Relaxed structures: Hg0.6875Cd0.0625Mg0.25S0.6875Te0.3125/Zn0.375Cd0.0625Mg0.5625Se0.8125Te0.1875 on ZnTe(110)

Each layer is strained to the substrate's lattice, and an alloy is one quasirandom cell.

Bulk Zn0.375Cd0.0625Mg0.5625Se0.8125Te0.1875, strained in its (110) plane (1 Cd, 9 Mg, 13 Se, 3 Te and 6 Zn atoms), relaxed in r2SCAN+rVV10:
32
Lattice="8.6083 0 0 0 12.174 0 0 0 8.2056" pbc="T T T"
Zn 8.587 0.034 1.043
Se 6.561 4.548 1.004
Se 2.033 4.562 0.993
Zn 8.588 6.034 1.034
Mg 4.303 5.922 1.084
Se 6.488 10.826 1.07
Se 2.125 10.859 1.109
Zn 4.328 12.145 1.103
Mg 2.123 2.84 2.916
Se 4.336 1.482 3.042
Se 8.594 7.589 2.991
Se 4.328 7.661 3.029
Mg 2.121 9.114 3.044
Mg 6.503 9.153 3.044
Se 8.586 1.421 3.079
Mg 6.502 2.949 3.055
Mg 4.42 6.022 5.016
Zn 8.594 0.037 5.141
Te 2.113 4.493 5.122
Mg 8.493 6.133 5.13
Se 6.567 10.738 5.111
Se 2.031 10.768 5.056
Mg 4.304 12.066 5.066
Se 6.498 4.473 5.154
Se 8.591 1.511 7.204
Zn 6.574 3.049 7.21
Te 4.361 7.684 7.187
Cd 2.031 9.225 7.219
Mg 6.601 9.285 7.234
Te 4.315 1.6 7.256
Zn 2.028 2.992 7.267
Se 8.538 7.571 7.275

A superlattice of the two layers (4 Cd, 22 Hg, 26 Mg, 22 S, 26 Se, 16 Te and 12 Zn atoms), relaxed in r2SCAN:
128
Lattice="8.6083 0 0 0 12.174 0 0 0 33.3584" pbc="T T T"
Hg 0.077 0.066 0.982
S 6.444 4.45 0.992
Te 2.202 4.515 1.012
Hg 8.498 6.064 1.128
Te 6.38 10.701 1.093
S 2.158 10.707 1.172
Mg 4.067 0.028 1.334
Mg 4.549 6.027 1.286
Hg 6.43 2.72 3.008
S 0.009 1.39 3.204
Hg 2.093 2.861 3.21
S 0.045 7.6 3.227
S 4.294 7.561 3.19
Hg 2.155 9.1 3.219
S 4.244 1.36 3.339
Hg 6.493 8.992 3.286
Te 6.499 4.454 5.208
Hg 4.181 6.009 5.248
S 6.359 10.77 5.219
S 2.181 4.38 5.283
Hg 0.237 6.025 5.309
S 2.228 10.725 5.323
Hg 8.582 12.086 5.338
Mg 4.293 12.139 5.363
Hg 6.279 9.23 7.232
Cd 2.171 2.837 7.302
S 4.261 1.329 7.448
S 0.015 1.457 7.419
Mg 2.158 9.516 7.438
Hg 6.394 2.878 7.491
Te 4.11 7.56 7.543
Te 0.023 7.744 7.463
Hg 0.132 12.139 9.524
Mg 4.093 0.154 9.607
S 6.412 4.422 9.616
Te 2.233 4.486 9.584
S 2.265 10.711 9.56
Te 6.366 10.735 9.616
Hg 8.471 5.983 9.655
Mg 4.557 6.009 9.814
Hg 6.442 2.671 11.588
Hg 2.185 9.077 11.619
S 4.258 1.319 11.737
S 0.033 1.363 11.714
S 0.066 7.604 11.732
S 4.337 7.583 11.666
Hg 2.119 2.833 11.794
Hg 6.532 9.037 11.828
Te 6.519 4.437 13.743
Hg 4.205 6 13.704
S 2.232 10.742 13.699
S 2.195 4.37 13.844
Hg 0.242 6.031 13.797
S 6.389 10.753 13.795
Mg 4.314 12.12 13.782
Hg 8.592 12.096 13.857
Mg 2.122 9.544 15.795
S 4.268 1.344 15.88
Cd 2.151 2.875 15.916
Te 4.134 7.669 15.923
Hg 6.408 9.241 15.881
S 0.032 1.379 16.026
Hg 6.439 2.819 16.013
Te 0.093 7.663 16.029
Zn 8.592 0.037 17.946
Zn 4.313 0.088 17.859
Se 2.085 4.59 17.981
Se 2.155 10.902 17.961
Se 6.442 10.924 17.993
Se 6.529 4.622 18.08
Zn 0.015 6.004 18.095
Mg 4.3 5.985 18.097
Se 4.329 1.537 19.861
Mg 2.117 2.866 19.885
Mg 2.118 9.183 19.93
Mg 6.487 9.216 19.933
Se 8.579 1.455 19.986
Se 4.324 7.741 19.989
Se 8.589 7.656 19.972
Mg 6.489 2.977 20.051
Mg 4.303 12.128 21.901
Zn 8.591 0.08 22.043
Te 2.123 4.556 22.049
Mg 4.439 6.076 21.964
Se 2.039 10.821 21.951
Se 6.555 10.793 22.003
Se 6.503 4.522 22.122
Mg 8.492 6.177 22.086
Te 4.314 1.633 24.132
Se 8.593 1.559 24.109
Te 4.377 7.732 24.134
Cd 2.051 9.282 24.124
Mg 6.611 9.344 24.116
Zn 2.033 3.038 24.179
Zn 6.57 3.096 24.17
Se 8.544 7.636 24.199
Zn 8.587 0.084 26.141
Se 2.033 4.615 26.102
Zn 4.327 0.02 26.2
Se 6.547 4.605 26.159
Mg 4.288 5.986 26.249
Zn 8.586 6.087 26.155
Se 2.126 10.904 26.238
Se 6.487 10.876 26.156
Mg 2.125 2.881 28.008
Se 4.333 1.534 28.146
Se 8.589 7.65 28.102
Mg 6.487 9.189 28.107
Se 8.583 1.479 28.165
Mg 6.492 2.996 28.198
Se 4.311 7.724 28.19
Mg 2.106 9.184 28.196
Se 6.55 10.798 30.143
Zn 8.591 0.083 30.209
Te 2.133 4.564 30.171
Mg 4.431 6.078 30.171
Mg 8.504 6.169 30.22
Se 2.041 10.819 30.228
Mg 4.303 12.128 30.172
Se 6.497 4.539 30.282
Se 8.58 1.659 32.178
Zn 2.083 2.969 32.228
Mg 6.59 9.234 32.154
Se 8.577 7.677 32.29
Te 4.335 1.6 32.402
Zn 6.515 3.169 32.368
Te 4.374 7.64 32.407
Cd 2.101 9.274 32.41
